Relaxed structures: amorphous Si0.7Al0.3O1.13N0.48 on 4H-SiC

The learned potential PET-MAD made the insulator by melting and quenching. DFT then relaxed each cell, the stacks only partly.

A periodic stack with two interfaces, and hydrogen caps where the channel is cut (Al14C120H24N26O60Si153), relaxed in r2SCAN:
397
Lattice="9.2284 5.328 0 -9.2284 5.328 0 0 0 47.3298" pbc="T T T"
Si 1.569 2.66 0.036
Si -6.09 5.301 0.049
Si -3.034 5.332 0.005
Si -1.505 8.001 0.04
Si -4.593 2.654 0.087
Si -1.532 2.679 0.118
Si 6.24 5.348 0.06
Si 0.018 10.641 0.085
C 0.047 7.102 0.545
C 0.023 1.78 0.628
C 4.669 4.449 0.573
C -7.649 4.457 0.638
C -1.476 4.461 0.581
C 1.591 4.458 0.559
C -6.126 7.09 0.612
C -3.044 7.116 0.619
C 3.055 7.124 0.601
C -3.045 1.784 0.692
C -4.569 4.434 0.671
C -1.507 9.762 0.707
Si 0.007 1.775 2.534
Si -7.681 4.437 2.524
Si -4.606 4.439 2.534
Si 4.625 4.436 2.493
Si -1.523 4.45 2.494
Si 1.546 4.45 2.479
Si -6.147 7.1 2.511
Si -3.073 7.11 2.505
Si 0.016 7.095 2.472
Si 3.058 7.105 2.504
Si -3.071 1.778 2.554
Si -1.537 9.763 2.552
C -1.538 0.888 3.142
C 1.538 0.888 3.142
C -6.152 3.552 3.142
C -3.076 3.552 3.142
C 0 3.552 3.142
C 3.076 3.552 3.142
C 6.152 3.552 3.142
C -4.614 6.216 3.142
C -1.538 6.216 3.142
C 1.538 6.216 3.142
C 4.614 6.216 3.142
C 0 8.88 3.142
Si -1.538 0.888 5.036
Si 1.538 0.888 5.036
Si -6.152 3.552 5.036
Si -3.076 3.552 5.036
Si 0 3.552 5.036
Si 3.076 3.552 5.036
Si 6.152 3.552 5.036
Si -4.614 6.216 5.036
Si -1.538 6.216 5.036
Si 1.538 6.216 5.036
Si 4.614 6.216 5.036
Si 0 8.88 5.036
C -3.076 1.776 5.666
C 0 1.776 5.666
C 3.076 1.776 5.666
C -7.69 4.44 5.666
C -4.614 4.44 5.666
C -1.538 4.44 5.666
C 1.538 4.44 5.666
C 4.614 4.44 5.666
C 7.69 4.44 5.666
C -3.076 7.104 5.666
C 0 7.104 5.666
C 3.076 7.104 5.666
Si -3.076 1.776 7.554
Si 0 1.776 7.554
Si 3.076 1.776 7.554
Si -7.69 4.44 7.554
Si -4.614 4.44 7.554
Si -1.538 4.44 7.554
Si 1.538 4.44 7.554
Si 4.614 4.44 7.554
Si 7.69 4.44 7.554
Si -3.076 7.104 7.554
Si 0 7.104 7.554
Si 3.076 7.104 7.554
C 0 0 8.178
C -4.614 2.664 8.178
C -1.538 2.664 8.178
C 1.538 2.664 8.178
C 4.614 2.664 8.178
C -6.152 5.328 8.178
C -3.076 5.328 8.178
C 0 5.328 8.178
C 3.076 5.328 8.178
C 6.152 5.328 8.178
C -1.538 7.992 8.178
C 1.538 7.992 8.178
Si 0 0 10.071
Si -4.614 2.664 10.071
Si -1.538 2.664 10.071
Si 1.538 2.664 10.071
Si 4.614 2.664 10.071
Si -6.152 5.328 10.071
Si -3.076 5.328 10.071
Si 0 5.328 10.071
Si 3.076 5.328 10.071
Si 6.152 5.328 10.071
Si -1.538 7.992 10.071
Si 1.538 7.992 10.071
C -3.076 1.776 10.702
C 0 1.776 10.702
C 3.076 1.776 10.702
C -7.69 4.44 10.702
C -4.614 4.44 10.702
C -1.538 4.44 10.702
C 1.538 4.44 10.702
C 4.614 4.44 10.702
C 7.69 4.44 10.702
C -3.076 7.104 10.702
C 0 7.104 10.702
C 3.076 7.104 10.702
H -3.076 1.776 11.772
H 0 1.776 11.772
H 3.076 1.776 11.772
H -7.69 4.44 11.772
H -4.614 4.44 11.772
H -1.538 4.44 11.772
H 1.538 4.44 11.772
H 4.614 4.44 11.772
H 7.69 4.44 11.772
H -3.076 7.104 11.772
H 0 7.104 11.772
H 3.076 7.104 11.772
H -3.076 1.776 15.632
H 0 1.776 15.632
H 3.076 1.776 15.632
H -7.69 4.44 15.632
H -4.614 4.44 15.632
H -1.538 4.44 15.632
H 1.538 4.44 15.632
H 4.614 4.44 15.632
H 7.69 4.44 15.632
H -3.076 7.104 15.632
H 0 7.104 15.632
H 3.076 7.104 15.632
C -3.076 1.776 16.702
C 0 1.776 16.702
C 3.076 1.776 16.702
C -7.69 4.44 16.702
C -4.614 4.44 16.702
C -1.538 4.44 16.702
C 1.538 4.44 16.702
C 4.614 4.44 16.702
C 7.69 4.44 16.702
C -3.076 7.104 16.702
C 0 7.104 16.702
C 3.076 7.104 16.702
Si 0 0 17.333
Si -4.614 2.664 17.333
Si -1.538 2.664 17.333
Si 1.538 2.664 17.333
Si 4.614 2.664 17.333
Si -6.152 5.328 17.333
Si -3.076 5.328 17.333
Si 0 5.328 17.333
Si 3.076 5.328 17.333
Si 6.152 5.328 17.333
Si -1.538 7.992 17.333
Si 1.538 7.992 17.333
C 0 0 19.227
C -4.614 2.664 19.227
C -1.538 2.664 19.227
C 1.538 2.664 19.227
C 4.614 2.664 19.227
C -6.152 5.328 19.227
C -3.076 5.328 19.227
C 0 5.328 19.227
C 3.076 5.328 19.227
C 6.152 5.328 19.227
C -1.538 7.992 19.227
C 1.538 7.992 19.227
Si -3.076 1.776 19.85
Si 0 1.776 19.85
Si 3.076 1.776 19.85
Si -7.69 4.44 19.85
Si -4.614 4.44 19.85
Si -1.538 4.44 19.85
Si 1.538 4.44 19.85
Si 4.614 4.44 19.85
Si 7.69 4.44 19.85
Si -3.076 7.104 19.85
Si 0 7.104 19.85
Si 3.076 7.104 19.85
C -3.076 1.776 21.738
C 0 1.776 21.738
C 3.076 1.776 21.738
C -7.69 4.44 21.738
C -4.614 4.44 21.738
C -1.538 4.44 21.738
C 1.538 4.44 21.738
C 4.614 4.44 21.738
C 7.69 4.44 21.738
C -3.076 7.104 21.738
C 0 7.104 21.738
C 3.076 7.104 21.738
Si -1.538 0.888 22.368
Si 1.538 0.888 22.368
Si -6.152 3.552 22.368
Si -3.076 3.552 22.368
Si 0 3.552 22.368
Si 3.076 3.552 22.368
Si 6.152 3.552 22.368
Si -4.614 6.216 22.368
Si -1.538 6.216 22.368
Si 1.538 6.216 22.368
Si 4.614 6.216 22.368
Si 0 8.88 22.368
C -1.538 0.888 24.262
C 1.538 0.888 24.262
C -6.152 3.552 24.262
C -3.076 3.552 24.262
C 0 3.552 24.262
C 3.076 3.552 24.262
C 6.152 3.552 24.262
C -4.614 6.216 24.262
C -1.538 6.216 24.262
C 1.538 6.216 24.262
C 4.614 6.216 24.262
C 0 8.88 24.262
Si -0.006 1.782 24.898
Si 3.078 1.776 24.886
Si -4.626 4.441 24.883
Si -1.547 4.434 24.897
Si 1.536 4.441 24.888
Si 4.596 4.434 24.899
Si -3.081 7.099 24.894
Si -0.014 7.109 24.883
Si 3.075 7.097 24.896
Si 6.151 7.098 24.881
Si -1.529 9.771 24.897
Si 1.532 9.761 24.923
C -4.657 4.434 26.747
C 1.502 4.447 26.741
C -0.066 7.113 26.749
C -0.021 1.791 26.799
C 3.05 1.762 26.759
C -1.586 4.424 26.808
C 4.561 4.418 26.8
C 7.689 4.455 26.794
C -3.108 7.096 26.793
C 3.065 7.087 26.775
C 6.132 7.082 26.765
C 1.502 9.741 26.874
Si 6.107 5.302 27.342
Si -1.57 2.649 27.413
Si 4.563 2.636 27.402
Si 1.531 2.688 27.395
Si -6.181 5.321 27.426
Si -3.131 5.316 27.406
Si -0.042 5.332 27.356
Si 1.503 7.908 27.411
Si -1.582 8.002 27.416
Si 4.584 7.98 27.358
Si -0.012 0.038 27.462
Si 3.018 5.325 27.49
O -4.45 2.705 28.984
O 1.635 2.656 29.003
O 6.086 5.079 28.981
O -0.026 5.444 28.964
O 1.456 7.551 28.98
N -3.333 5.189 29.146
O -1.833 8.157 29.075
N 0.076 0.301 29.24
N -1.759 2.608 29.217
N 2.807 5.272 29.186
N -6.154 5.472 29.167
N -4.571 7.89 29.242
Si -3.239 3.521 29.709
Si 6.049 3.579 29.675
Si 1.304 6.007 29.794
Si -4.656 6.139 29.847
Si -0.999 1.353 30.071
Al 2.567 3.653 30.096
Si -7.6 5.433 30.131
O 1.2 4.572 30.892
O 1.519 9.322 30.914
O 6.045 4.003 31.224
O 0.762 6.81 31.169
O 1.696 1.142 31.332
O -3.497 3.552 31.281
Si 0.435 8.304 31.432
N -1.354 0.936 31.642
N -4.672 6.079 31.552
O 2.841 3.286 31.97
Si 7.264 4.671 32.09
Si -3.778 4.814 32.297
N -0.878 8.702 32.265
Al -6.19 6.875 32.396
Si 1.713 4.544 32.456
O -2.252 5.216 32.778
N 2.621 5.78 32.992
O 0.315 4.299 33.322
Si -1.314 1.227 33.483
O -4.701 4.256 33.507
Si -1.262 4.306 33.704
N 7.074 5.082 33.73
N -1.859 2.749 33.928
O -6.478 6.554 34.089
O 0.183 1.058 34.155
Si 3.682 5.753 34.187
O 4.725 6.986 34.186
Al -1.386 8.734 34.158
Si -4.937 3.149 34.675
O -2.476 7.558 34.727
O 0.126 8.546 34.917
O 2.738 8.275 35.05
Si 1.506 0.963 35.052
O -1.668 4.859 35.306
N 3.786 4.652 35.375
Al -2.357 3.104 35.685
Al -2.59 6.317 35.82
O -4.01 3.555 35.922
Si 1.381 8.652 35.858
N -7.64 4.996 36.231
O 1.522 2.029 36.429
O -1.474 2.129 36.721
Si 3.67 4.646 36.964
O 1.159 7.572 37.083
O -3.442 6.59 37.27
Al 0.003 2.478 37.422
Si -7.341 6.011 37.566
O 3.968 3.241 37.699
N 3.263 5.883 37.983
O 0.055 4.026 38.197
Si -4.591 7.159 38.261
Si 2.158 7.207 38.318
N -5.861 5.952 38.406
O 2.792 8.712 38.541
N 0.628 1.137 38.633
O -4.049 4.066 39.29
Si -5.616 4.499 39.382
O -1.805 2.97 39.725
Si -0.518 3.99 39.694
O -4.105 7.51 39.742
Al 3.559 5.783 39.818
N 1.788 6.644 39.895
Si -3.394 2.813 40.078
Si 0.564 1.535 40.216
N 5.084 6.645 40.214
O -0.651 5.411 40.394
O 0.538 3.075 40.596
Si 0.48 6.501 40.94
O 3.421 4.399 41.026
N -5.983 4.546 41.065
O -0.538 7.77 41.22
Al 4.532 2.659 41.284
N 0.633 0.491 41.506
O 3.034 1.789 41.704
O -3.457 3.116 41.753
O 7.157 5.686 41.78
Si -6.891 5.683 41.945
Al 5.619 6.519 41.999
O -3.155 8.175 42.215
Al -4.723 4.137 42.382
Si 2.649 5.007 42.403
N 1.141 5.868 42.46
Si -1.569 7.945 42.489
Si 8.526 5.475 42.561
O 3.927 5.977 42.89
O -0.548 3.947 43.322
O -4.434 5.574 43.262
O 2.552 3.784 43.422
O -1.293 6.611 43.414
N -0.761 9.272 43.385
O -7.212 5.153 43.497
Si -0.14 5.487 43.672
O 3.572 8.473 43.687
O -0.755 1.253 43.829
O 5.889 6.925 43.821
Al 4.161 6.865 44.452
Si -6.648 4.096 44.587
Si -2.084 1.32 44.777
Al 0.005 3.325 44.825
Al -4.312 6.21 44.82
Al 3.119 3.577 44.992
Si -0.216 9.042 44.987
N 0.155 5.157 45.398
N 1.413 8.429 45.422
N -4.743 7.857 45.545
O 3.332 5.338 45.598
O -1.472 2.572 45.731
O 1.539 2.735 45.671
O -5.925 5.144 45.689
O -3.104 5.389 45.74
O -1.348 8.157 45.748
O 6.506 5.53 45.766
O 4.584 7.818 45.84
O -0.079 10.502 45.783
Si 0.065 5.346 47.1
Si -4.574 7.972 47.245
Si 1.543 8.057 47.218
Si 3.15 5.371 47.29

A periodic stack with two interfaces, and hydrogen caps where the channel is cut (Al14C120H24N26O60Si153), relaxed in r2SCAN:
397
Lattice="9.2284 5.328 0 -9.2284 5.328 0 0 0 47.2407" pbc="T T T"
Si 1.54 2.663 0.043
Si 3.046 5.323 -0.001
Si -3.004 5.359 0.048
Si -1.569 8.024 0.039
Si -6.151 5.318 0.094
Si 0.002 5.3 0.07
Si -4.609 7.978 0.072
C -3.079 1.783 0.532
C 0.002 1.773 0.598
C 3.069 1.772 0.63
C 4.593 4.452 0.601
C 7.675 4.49 0.577
C -0.018 7.093 0.589
C 3.104 7.107 0.577
C 1.522 9.764 0.643
C -1.512 4.428 0.694
C 1.538 4.44 0.678
C -4.588 4.493 0.661
C -3.072 7.115 0.699
Si -0.003 1.771 2.497
Si -4.608 4.449 2.527
Si -1.531 4.436 2.542
Si 1.537 4.439 2.541
Si 4.614 4.449 2.499
Si 7.685 4.458 2.48
Si -6.153 7.102 2.527
Si -3.075 7.103 2.542
Si -0.006 7.1 2.505
Si 3.087 7.103 2.488
Si 6.152 7.097 2.467
Si 1.529 9.766 2.514
C -1.538 0.888 3.142
C 1.538 0.888 3.142
C -6.152 3.552 3.142
C -3.076 3.552 3.142
C 0 3.552 3.142
C 3.076 3.552 3.142
C 6.152 3.552 3.142
C -4.614 6.216 3.142
C -1.538 6.216 3.142
C 1.538 6.216 3.142
C 4.614 6.216 3.142
C 0 8.88 3.142
Si -1.538 0.888 5.036
Si 1.538 0.888 5.036
Si -6.152 3.552 5.036
Si -3.076 3.552 5.036
Si 0 3.552 5.036
Si 3.076 3.552 5.036
Si 6.152 3.552 5.036
Si -4.614 6.216 5.036
Si -1.538 6.216 5.036
Si 1.538 6.216 5.036
Si 4.614 6.216 5.036
Si 0 8.88 5.036
C -3.076 1.776 5.666
C 0 1.776 5.666
C 3.076 1.776 5.666
C -7.69 4.44 5.666
C -4.614 4.44 5.666
C -1.538 4.44 5.666
C 1.538 4.44 5.666
C 4.614 4.44 5.666
C 7.69 4.44 5.666
C -3.076 7.104 5.666
C 0 7.104 5.666
C 3.076 7.104 5.666
Si -3.076 1.776 7.554
Si 0 1.776 7.554
Si 3.076 1.776 7.554
Si -7.69 4.44 7.554
Si -4.614 4.44 7.554
Si -1.538 4.44 7.554
Si 1.538 4.44 7.554
Si 4.614 4.44 7.554
Si 7.69 4.44 7.554
Si -3.076 7.104 7.554
Si 0 7.104 7.554
Si 3.076 7.104 7.554
C 0 0 8.178
C -4.614 2.664 8.178
C -1.538 2.664 8.178
C 1.538 2.664 8.178
C 4.614 2.664 8.178
C -6.152 5.328 8.178
C -3.076 5.328 8.178
C 0 5.328 8.178
C 3.076 5.328 8.178
C 6.152 5.328 8.178
C -1.538 7.992 8.178
C 1.538 7.992 8.178
Si 0 0 10.071
Si -4.614 2.664 10.071
Si -1.538 2.664 10.071
Si 1.538 2.664 10.071
Si 4.614 2.664 10.071
Si -6.152 5.328 10.071
Si -3.076 5.328 10.071
Si 0 5.328 10.071
Si 3.076 5.328 10.071
Si 6.152 5.328 10.071
Si -1.538 7.992 10.071
Si 1.538 7.992 10.071
C -3.076 1.776 10.702
C 0 1.776 10.702
C 3.076 1.776 10.702
C -7.69 4.44 10.702
C -4.614 4.44 10.702
C -1.538 4.44 10.702
C 1.538 4.44 10.702
C 4.614 4.44 10.702
C 7.69 4.44 10.702
C -3.076 7.104 10.702
C 0 7.104 10.702
C 3.076 7.104 10.702
H -3.076 1.776 11.772
H 0 1.776 11.772
H 3.076 1.776 11.772
H -7.69 4.44 11.772
H -4.614 4.44 11.772
H -1.538 4.44 11.772
H 1.538 4.44 11.772
H 4.614 4.44 11.772
H 7.69 4.44 11.772
H -3.076 7.104 11.772
H 0 7.104 11.772
H 3.076 7.104 11.772
H -3.076 1.776 15.632
H 0 1.776 15.632
H 3.076 1.776 15.632
H -7.69 4.44 15.632
H -4.614 4.44 15.632
H -1.538 4.44 15.632
H 1.538 4.44 15.632
H 4.614 4.44 15.632
H 7.69 4.44 15.632
H -3.076 7.104 15.632
H 0 7.104 15.632
H 3.076 7.104 15.632
C -3.076 1.776 16.702
C 0 1.776 16.702
C 3.076 1.776 16.702
C -7.69 4.44 16.702
C -4.614 4.44 16.702
C -1.538 4.44 16.702
C 1.538 4.44 16.702
C 4.614 4.44 16.702
C 7.69 4.44 16.702
C -3.076 7.104 16.702
C 0 7.104 16.702
C 3.076 7.104 16.702
Si 0 0 17.333
Si -4.614 2.664 17.333
Si -1.538 2.664 17.333
Si 1.538 2.664 17.333
Si 4.614 2.664 17.333
Si -6.152 5.328 17.333
Si -3.076 5.328 17.333
Si 0 5.328 17.333
Si 3.076 5.328 17.333
Si 6.152 5.328 17.333
Si -1.538 7.992 17.333
Si 1.538 7.992 17.333
C 0 0 19.227
C -4.614 2.664 19.227
C -1.538 2.664 19.227
C 1.538 2.664 19.227
C 4.614 2.664 19.227
C -6.152 5.328 19.227
C -3.076 5.328 19.227
C 0 5.328 19.227
C 3.076 5.328 19.227
C 6.152 5.328 19.227
C -1.538 7.992 19.227
C 1.538 7.992 19.227
Si -3.076 1.776 19.85
Si 0 1.776 19.85
Si 3.076 1.776 19.85
Si -7.69 4.44 19.85
Si -4.614 4.44 19.85
Si -1.538 4.44 19.85
Si 1.538 4.44 19.85
Si 4.614 4.44 19.85
Si 7.69 4.44 19.85
Si -3.076 7.104 19.85
Si 0 7.104 19.85
Si 3.076 7.104 19.85
C -3.076 1.776 21.738
C 0 1.776 21.738
C 3.076 1.776 21.738
C -7.69 4.44 21.738
C -4.614 4.44 21.738
C -1.538 4.44 21.738
C 1.538 4.44 21.738
C 4.614 4.44 21.738
C 7.69 4.44 21.738
C -3.076 7.104 21.738
C 0 7.104 21.738
C 3.076 7.104 21.738
Si -1.538 0.888 22.369
Si 1.538 0.888 22.369
Si -6.152 3.552 22.369
Si -3.076 3.552 22.369
Si 0 3.552 22.369
Si 3.076 3.552 22.369
Si 6.152 3.552 22.369
Si -4.614 6.216 22.369
Si -1.538 6.216 22.369
Si 1.538 6.216 22.369
Si 4.614 6.216 22.369
Si 0 8.88 22.369
C -1.538 0.888 24.262
C 1.538 0.888 24.262
C -6.152 3.552 24.262
C -3.076 3.552 24.262
C 0 3.552 24.262
C 3.076 3.552 24.262
C 6.152 3.552 24.262
C -4.614 6.216 24.262
C -1.538 6.216 24.262
C 1.538 6.216 24.262
C 4.614 6.216 24.262
C 0 8.88 24.262
Si 1.536 4.428 24.847
Si 7.683 4.441 24.845
Si -0.007 1.776 24.878
Si -4.618 4.448 24.929
Si -1.552 4.437 24.881
Si 4.612 4.44 24.926
Si -6.15 7.096 24.906
Si -3.083 7.109 24.888
Si 0.007 7.109 24.861
Si 3.099 7.102 24.918
Si 6.141 7.094 24.914
Si 1.539 9.761 24.863
C -0.031 1.782 26.747
C 1.505 4.402 26.743
C 7.671 4.433 26.672
C 1.516 9.74 26.698
C -4.617 4.465 26.84
C -6.157 7.094 26.792
C -3.069 7.129 26.755
C 0.02 7.098 26.81
C 3.119 7.082 26.821
C 6.126 7.08 26.815
C -1.584 4.442 26.861
C 4.585 4.43 26.86
Si -0.017 5.311 27.112
Si -1.537 8.022 27.342
Si -0.032 10.636 27.278
Si -1.579 2.62 27.431
Si 1.511 2.615 27.403
Si -6.215 5.309 27.424
Si 3.014 5.299 27.438
Si 6.169 5.286 27.425
Si 1.597 7.992 27.394
Si -4.574 2.702 27.545
Si -3.111 5.421 27.497
Si -4.61 7.969 27.457
O -1.396 8.232 28.948
O -1.817 2.622 29.034
O 2.612 5.085 29.004
O 6.44 5.1 29.036
N 9.126 5.356 28.983
O 1.861 7.978 28.996
N 1.482 2.5 29.127
N -6.556 5.169 29.106
O -3.076 5.704 29.115
O -4.48 7.862 29.076
N -4.544 2.982 29.319
Si -1.388 9.736 29.63
Si 1.288 0.803 29.685
Si 3.004 8.864 29.814
Si 1.82 4.015 29.995
Si -2.932 2.899 30.209
Si -3.858 6.773 30.164
O 0.356 4.676 30.443
O -4.958 6.006 30.965
O -2.117 4.016 31.112
O -2.937 1.7 31.281
N 2.817 3.804 31.301
N -8.095 5.979 31.346
O -2.91 7.542 31.254
N -1.244 9.57 31.299
N 2.624 8.873 31.432
Si -0.6 4.195 31.738
Al -6.282 5.38 31.897
Si 9.037 5.311 32.151
Si -2.568 8.799 32.233
Si 3.682 4.885 32.287
O 0.255 2.986 32.42
N 5.372 4.585 32.364
N 3.973 6.591 32.37
Al 1.989 2.787 32.624
Si 5.766 6.258 32.625
Si 3.412 8.203 32.779
O -0.791 5.186 33.021
O -5.117 4.388 33.119
O 7.625 5.951 33.08
O -6.343 6.715 33.144
O 2.747 4.275 33.647
O 0.318 10.026 33.597
O -3.619 6.578 34.023
N -2.04 8.707 33.965
Al -5.153 5.851 34.149
Si 8.061 4.824 34.31
O 5.685 6.809 34.27
O 3.117 7.895 34.392
Si -0.777 4.87 34.64
Si -2.58 7.345 34.956
O -1.497 3.478 35.071
Si 2.413 4.665 35.233
Si 4.268 7.065 35.163
N 0.806 5.122 35.412
N -1.323 6.312 35.442
O -6.128 5.599 35.517
O 3.568 5.716 35.695
O 7.981 5.697 35.664
Al -2.236 2.142 35.946
O 2.722 3.278 35.975
O -3.389 7.776 36.331
O -4.096 2.452 36.364
Si 0.086 6.348 36.432
O 0.964 7.701 36.522
Si -5.79 5.353 37.035
O 1.156 1.449 37.096
Al -0.32 0.581 37.303
Si 2.213 2.593 37.339
N -4.078 5.176 37.328
Si -3.872 6.821 37.559
N -1.646 1.774 37.696
O -5.656 6.981 37.744
N -6.339 3.952 37.767
Al -4.53 3.453 37.859
Si 1.322 8.623 37.865
O 0.134 9.711 37.931
O -0.258 5.877 37.953
O 1.849 3.714 38.406
O -3.228 7.43 38.855
O -3.76 2.622 39.133
O 1.317 7.574 39.114
Si -2.284 2.059 39.181
Si 0.216 6.415 39.44
Si 1.762 3.98 40.028
O -1.006 7.14 40.191
Si -2.575 7.374 40.326
O -1.511 1.771 40.518
O 3.235 4.475 40.471
N 0.629 5.162 40.476
O 1.341 2.635 40.786
O -2.762 8.889 40.877
N -3.325 6.299 41.367
O -3.152 3.406 41.611
Al 3.975 4.012 41.914
Al -1.662 2.559 42.146
Si -2.975 4.851 42.243
Al 0.294 5.321 42.314
Si 6.627 4.036 42.424
Al 1.625 2.375 42.465
N 3.483 2.36 42.601
N 5.265 5.067 42.575
Si -4.274 6.864 42.785
N -1.336 4.543 42.94
O -0.002 1.821 42.952
O 8.003 4.62 42.968
O 1.046 6.655 43.051
O 1.431 4.088 43.344
N -4.15 5.282 43.432
N -3.113 8.036 43.407
O -2.437 1.63 43.569
O -6.813 3.99 43.632
Si 5.349 6.149 43.848
O 3.968 7.004 43.772
Al 2.259 7.43 43.921
Al -0.877 0.674 43.988
Al -5.133 4.241 44.454
Al -1.538 4.435 44.789
Si 1.535 4.299 44.956
Si -3.177 8.663 44.965
Si 1.545 9.686 45.022
N 5.936 5.121 45.301
N -9.022 5.34 45.395
O 1.612 2.833 45.639
O -1.402 2.857 45.601
O -4.478 3.099 45.623
O 0.118 5.037 45.571
O 2.737 5.216 45.574
N 1.565 8.085 45.554
O -6.267 5.188 45.654
O -2.679 5.376 45.711
O -4.484 7.972 45.688
O -1.797 8.151 45.679
Si 0.006 0.015 47.146
Si 6.102 5.339 47.082
Si -1.519 2.688 47.21
Si -4.587 2.755 47.193
Si 1.54 7.972 47.226
